Relaxed point defects in HgIn4Te2Se (P2/m)

Each is one defect in a periodic cell, named by the atoms that it adds and removes. Nearby atoms may have rearranged, and its site needn't be the most stable one. Unless it was free, the lattice is the bulk crystal's, which may come from another functional.

One In vacancy (Hg6In23Se6Te12), relaxed in r2SCAN+rVV10:
47
Lattice="7.1953 -8.5834 0.0137 2.5254 8.5834 -7.1578 11.8652 0 7.1852" pbc="T T T"
In 7.52 0.066 -5.306
In 7.516 4.21 -5.288
In 3.606 6.473 -5.349
Se 8.491 -2.143 -3.568
Te 4.87 0.009 -3.585
Te 4.886 4.272 -3.571
Se 8.471 6.42 -3.578
Te 12.075 -0.011 -3.519
Se 8.434 2.122 -3.539
In 9.574 -4.313 -1.826
In 6.21 -2.111 -1.772
In 13.345 -2.097 -1.814
In 9.511 0.031 -1.833
In 16.697 -0.014 -1.808
In 13.338 2.183 -1.783
In 9.507 4.305 -1.837
In 6.141 2.135 -1.741
Hg 14.367 -4.252 0.006
Te 3.668 -2.193 0.04
Te 10.802 -2.134 0.023
Hg 0.079 0 0.014
Hg 7.199 0.009 0.045
Hg 14.393 0.011 0.019
Te 17.991 2.138 0.044
Te 10.794 2.154 0.034
Hg 14.402 4.343 0.034
Te 10.566 -6.441 0.107
Hg 7.296 -4.391 0.072
Te 18.016 -2.107 0.065
In 12.012 -4.34 1.823
In 8.225 -2.153 1.797
In 15.43 -2.162 1.829
In 4.83 0.066 1.824
In 8.225 2.18 1.807
In 15.406 2.169 1.798
In 12.099 0.009 1.871
In 12.103 4.303 1.867
Se 13.127 -6.407 3.614
Te 9.497 -4.307 3.571
Se 13.143 -2.143 3.619
Te 9.556 0.016 3.628
Se 13.147 2.147 3.634
Te 16.767 -4.295 3.663
In 10.775 -2.249 5.317
In 14.181 -4.28 5.368
In 14.233 -0.031 5.352
In 18.066 -6.465 5.464
